Relaxed surfaces of CoNiN (P4/mmm)

Miller indices refer to the conventional cell with roughly a = 2.8 Å, c = 3.7 Å. A slab's termination, or an adsorbate's site, needn't be the most stable one. Unless it was free, the lattice is the bulk crystal's, which may come from another functional.

A (110) slab with F added as an adsorbate (24 Co, 1 F, 24 N and 24 Ni atoms, net moment 0.1 μB), relaxed in r2SCAN with the first 36 atoms held:
73
Lattice="0 7.8491 0 -7.2872 -3.9245 0 0 0 23.8314" pbc="T T F"
Ni -5.465 -1.962 5.744
N -3.644 -1.962 5.652
Ni -5.465 1.962 5.744
N -3.644 1.962 5.652
Ni -1.822 1.962 5.744
N 0 1.962 5.652
Ni -1.822 5.887 5.744
N 0 5.887 5.652
Co -3.644 0 5.808
Co 0 0 5.808
Co -3.644 3.925 5.808
Co 0 3.925 5.808
Co -3.644 -1.962 7.628
Co -3.644 1.962 7.628
Co 0 1.962 7.628
Co 0 5.887 7.628
Ni -5.465 0 7.82
N -3.644 0 7.752
Ni -1.822 0 7.82
N 0 0 7.752
Ni -5.465 3.925 7.82
N -3.644 3.925 7.752
Ni -1.822 3.925 7.82
N 0 3.925 7.752
Ni -5.465 -1.962 9.655
N -3.644 -1.962 9.68
Co -3.644 0 9.7
Co 0 0 9.7
Ni -5.465 1.962 9.655
N -3.644 1.962 9.68
Ni -1.822 1.962 9.655
N 0 1.962 9.68
Co -3.644 3.925 9.7
Co 0 3.925 9.7
Ni -1.822 5.887 9.655
N 0 5.887 9.68
N -3.644 -0.006 11.649
N 0 0.006 11.649
Co -3.628 1.962 11.625
N -3.644 3.931 11.649
N 0 3.918 11.649
Co -0.016 5.887 11.625
Co -7.261 -1.962 11.657
Co -3.669 -1.962 11.657
Ni -5.465 0.007 11.671
Ni -1.822 0 11.658
Ni -5.465 3.918 11.671
Ni -1.822 3.925 11.658
Ni -5.465 1.962 13.509
N -7.279 -1.962 13.615
Ni -5.465 -1.962 13.599
N -3.652 -1.962 13.615
N -3.635 1.962 13.556
Ni -1.8 1.962 13.571
Ni -1.843 5.887 13.571
N -0.009 5.887 13.556
Co -3.631 0.01 13.668
Co -3.631 3.915 13.668
Co -0.013 3.934 13.668
Co -0.013 7.839 13.668
Ni -1.822 0 15.51
Ni -5.465 0.172 15.49
Co -3.595 1.962 15.518
Ni -5.465 3.753 15.49
Ni -1.822 3.925 15.51
Co -0.048 5.887 15.518
N -3.64 0.057 15.627
N -3.64 3.867 15.627
N -0.004 3.982 15.627
N -0.004 7.792 15.627
Co -7.108 -1.962 15.73
Co -3.823 -1.962 15.73
F -5.465 -1.962 16.939

A (110) slab (24 Co, 24 N and 24 Ni atoms), relaxed in r2SCAN with the first 36 atoms held:
72
Lattice="0 7.8491 0 -7.2872 -3.9245 0 0 0 23.8314" pbc="T T F"
Ni -5.465 -1.962 5.744
N -3.644 -1.962 5.652
Ni -5.465 1.962 5.744
N -3.644 1.962 5.652
Ni -1.822 1.962 5.744
N 0 1.962 5.652
Ni -1.822 5.887 5.744
N 0 5.887 5.652
Co -3.644 0 5.808
Co 0 0 5.808
Co -3.644 3.925 5.808
Co 0 3.925 5.808
Co -3.644 -1.962 7.628
Co -3.644 1.962 7.628
Co 0 1.962 7.628
Co 0 5.887 7.628
Ni -5.465 0 7.82
N -3.644 0 7.752
Ni -1.822 0 7.82
N 0 0 7.752
Ni -5.465 3.925 7.82
N -3.644 3.925 7.752
Ni -1.822 3.925 7.82
N 0 3.925 7.752
Ni -5.465 -1.962 9.655
N -3.644 -1.962 9.68
Co -3.644 0 9.7
Co 0 0 9.7
Ni -5.465 1.962 9.655
N -3.644 1.962 9.68
Ni -1.822 1.962 9.655
N 0 1.962 9.68
Co -3.644 3.925 9.7
Co 0 3.925 9.7
Ni -1.822 5.887 9.655
N 0 5.887 9.68
Co -3.643 -1.962 11.632
Co -7.286 1.962 11.632
Co -3.645 1.962 11.632
Co 0 1.962 11.632
Ni -5.465 0 11.677
N -3.644 0 11.651
Ni -1.822 0 11.676
N 0 0 11.651
Ni -5.465 3.925 11.677
N -3.644 3.925 11.651
Ni -1.822 3.925 11.676
N 0 3.925 11.651
Ni -5.465 -1.962 13.512
Ni -5.465 1.962 13.512
Ni -1.821 1.962 13.511
Ni -1.822 5.887 13.511
N -3.643 -1.962 13.579
N -3.644 1.962 13.579
N 0 1.962 13.579
N 0 5.887 13.579
Co -3.642 0 13.702
Co -0.001 0 13.702
Co -3.642 3.924 13.702
Co -0.001 3.925 13.702
Co -3.644 -1.962 15.523
Co -3.643 1.962 15.523
Co 0 1.962 15.523
Co 0 5.887 15.523
Ni -5.465 0 15.585
Ni -1.822 0 15.587
Ni -5.465 3.925 15.585
Ni -1.822 3.925 15.587
N -3.644 0 15.678
N 0 0 15.678
N -3.644 3.925 15.678
N 0 3.924 15.678
